Relaxed structures from a DFT study of Re on Rh's site at the coherent twin boundary on (111) in Rh (Fm-3m)

They can include metastable forms and reference structures, such as a clean host or a free molecule. Learned potentials proposed many of the starting structures, and made any amorphous part.

A guest at one site (ReRh191), relaxed in r2SCAN:
192
Lattice="8.0634 -4.6554 0 0 9.3109 0 0 0 35.1183" pbc="T T T"
Rh 6.732 -2.35 -0.002
Rh 4.032 -2.328 -0.002
Re 0 0 -0.002
Rh 2.662 0 -0.002
Rh 5.376 0 -0.002
Rh 1.331 2.305 -0.002
Rh 4.032 2.328 -0.002
Rh 6.732 2.35 -0.002
Rh 0 4.655 -0.002
Rh 2.688 4.655 -0.002
Rh 5.401 4.655 -0.002
Rh 1.331 7.005 -0.002
Rh 5.367 -3.099 2.198
Rh 1.332 -0.769 2.174
Rh 4.031 -0.777 2.192
Rh 6.721 -0.776 2.192
Rh 0 1.537 2.174
Rh 2.696 1.557 2.198
Rh 5.375 1.553 2.192
Rh 1.343 3.879 2.192
Rh 4.033 3.879 2.192
Rh 6.732 3.887 2.174
Rh 0 6.197 2.198
Rh 2.688 6.209 2.192
Rh 6.721 -3.881 4.387
Rh 2.697 -1.557 4.406
Rh 5.378 -1.553 4.39
Rh 1.342 0.775 4.387
Rh 4.029 0.774 4.39
Rh 6.719 0.779 4.39
Rh 0 3.114 4.406
Rh 2.685 3.102 4.39
Rh 5.367 3.098 4.406
Rh 1.344 5.434 4.39
Rh 4.034 5.43 4.39
Rh 0 7.761 4.387
Rh 4.035 -2.329 6.582
Rh 6.72 -2.328 6.579
Rh 0 0 6.574
Rh 2.687 0 6.579
Rh 5.376 0 6.578
Rh 1.343 2.327 6.579
Rh 4.029 2.326 6.582
Rh 6.72 2.329 6.579
Rh 0 4.659 6.582
Rh 2.688 4.655 6.578
Rh 5.376 4.655 6.579
Rh 1.344 6.984 6.579
Rh 5.375 -3.103 8.776
Rh 1.343 -0.776 8.777
Rh 4.031 -0.776 8.781
Rh 6.72 -0.777 8.781
Rh 0 1.551 8.777
Rh 2.689 1.552 8.776
Rh 5.376 1.552 8.781
Rh 1.344 3.879 8.781
Rh 4.032 3.88 8.781
Rh 6.72 3.88 8.777
Rh 0 6.206 8.776
Rh 2.687 6.208 8.781
Rh 4.031 -2.327 10.979
Rh 6.719 -2.328 10.978
Rh 0 0 10.978
Rh 2.688 0 10.978
Rh 5.376 0 10.979
Rh 1.344 2.328 10.978
Rh 4.032 2.328 10.979
Rh 6.72 2.328 10.978
Rh 0 4.655 10.979
Rh 2.688 4.655 10.979
Rh 5.376 4.656 10.978
Rh 1.344 6.983 10.978
Rh 6.72 -3.88 13.165
Rh 2.688 -1.552 13.167
Rh 5.375 -1.552 13.165
Rh 1.344 0.776 13.165
Rh 4.032 0.776 13.165
Rh 6.72 0.776 13.165
Rh 0 3.104 13.167
Rh 2.688 3.104 13.165
Rh 5.376 3.104 13.167
Rh 1.344 5.431 13.165
Rh 4.032 5.431 13.165
Rh 0 7.759 13.165
Rh 5.376 -3.104 15.362
Rh 1.344 -0.776 15.362
Rh 4.032 -0.776 15.362
Rh 6.72 -0.776 15.362
Rh 0 1.552 15.362
Rh 2.688 1.552 15.362
Rh 5.376 1.552 15.362
Rh 1.344 3.88 15.362
Rh 4.032 3.879 15.362
Rh 6.72 3.88 15.362
Rh 0 6.207 15.362
Rh 2.688 6.207 15.362
Rh 4.032 -2.328 17.557
Rh 6.72 -2.328 17.557
Rh 0 0 17.557
Rh 2.688 0 17.557
Rh 5.376 0 17.557
Rh 1.344 2.328 17.557
Rh 4.032 2.328 17.557
Rh 6.72 2.328 17.557
Rh 0 4.655 17.557
Rh 2.688 4.655 17.557
Rh 5.376 4.655 17.557
Rh 1.344 6.983 17.557
Rh 6.72 -3.88 19.752
Rh 2.688 -1.552 19.752
Rh 5.376 -1.552 19.752
Rh 1.344 0.776 19.752
Rh 4.032 0.776 19.752
Rh 6.72 0.776 19.752
Rh 0 3.103 19.752
Rh 2.688 3.104 19.752
Rh 5.376 3.104 19.752
Rh 1.344 5.431 19.752
Rh 4.032 5.431 19.752
Rh 0 7.759 19.752
Rh 5.376 -3.104 21.947
Rh 1.344 -0.776 21.948
Rh 4.032 -0.776 21.948
Rh 6.72 -0.776 21.948
Rh 0 1.552 21.948
Rh 2.688 1.552 21.947
Rh 5.375 1.552 21.948
Rh 1.344 3.88 21.948
Rh 4.032 3.879 21.948
Rh 6.72 3.88 21.948
Rh 0 6.207 21.947
Rh 2.688 6.207 21.948
Rh 4.032 -2.328 24.134
Rh 6.72 -2.328 24.136
Rh 0 0 24.136
Rh 2.688 0 24.136
Rh 5.376 0 24.135
Rh 1.344 2.328 24.136
Rh 4.031 2.327 24.134
Rh 6.719 2.328 24.136
Rh 0 4.656 24.134
Rh 2.688 4.655 24.135
Rh 5.376 4.655 24.136
Rh 1.344 6.983 24.136
Rh 6.72 -3.88 26.336
Rh 2.689 -1.552 26.338
Rh 5.376 -1.552 26.333
Rh 1.343 0.776 26.336
Rh 4.031 0.776 26.333
Rh 6.72 0.777 26.333
Rh 0 3.105 26.338
Rh 2.687 3.103 26.333
Rh 5.375 3.103 26.338
Rh 1.344 5.432 26.333
Rh 4.032 5.431 26.333
Rh 0 7.76 26.336
Rh 4.029 -2.326 28.531
Rh 6.72 -2.329 28.535
Rh 0 0 28.54
Rh 2.687 0 28.535
Rh 5.376 0 28.536
Rh 1.344 2.327 28.535
Rh 4.035 2.329 28.531
Rh 6.72 2.328 28.535
Rh 0 4.652 28.531
Rh 2.688 4.655 28.536
Rh 5.376 4.656 28.535
Rh 1.343 6.984 28.535
Rh 5.367 -3.098 30.707
Rh 1.342 -0.775 30.727
Rh 4.029 -0.774 30.724
Rh 6.719 -0.779 30.724
Rh 0 1.55 30.727
Rh 2.697 1.557 30.707
Rh 5.378 1.553 30.724
Rh 1.344 3.877 30.724
Rh 4.034 3.881 30.724
Rh 6.721 3.881 30.727
Rh 0 6.197 30.707
Rh 2.685 6.209 30.724
Rh 6.732 -3.887 32.94
Rh 2.696 -1.557 32.916
Rh 5.375 -1.553 32.922
Rh 1.332 0.769 32.94
Rh 4.031 0.777 32.922
Rh 6.721 0.776 32.922
Rh 0 3.114 32.916
Rh 2.688 3.102 32.922
Rh 5.367 3.099 32.916
Rh 1.343 5.432 32.922
Rh 4.033 5.432 32.922
Rh 0 7.773 32.94
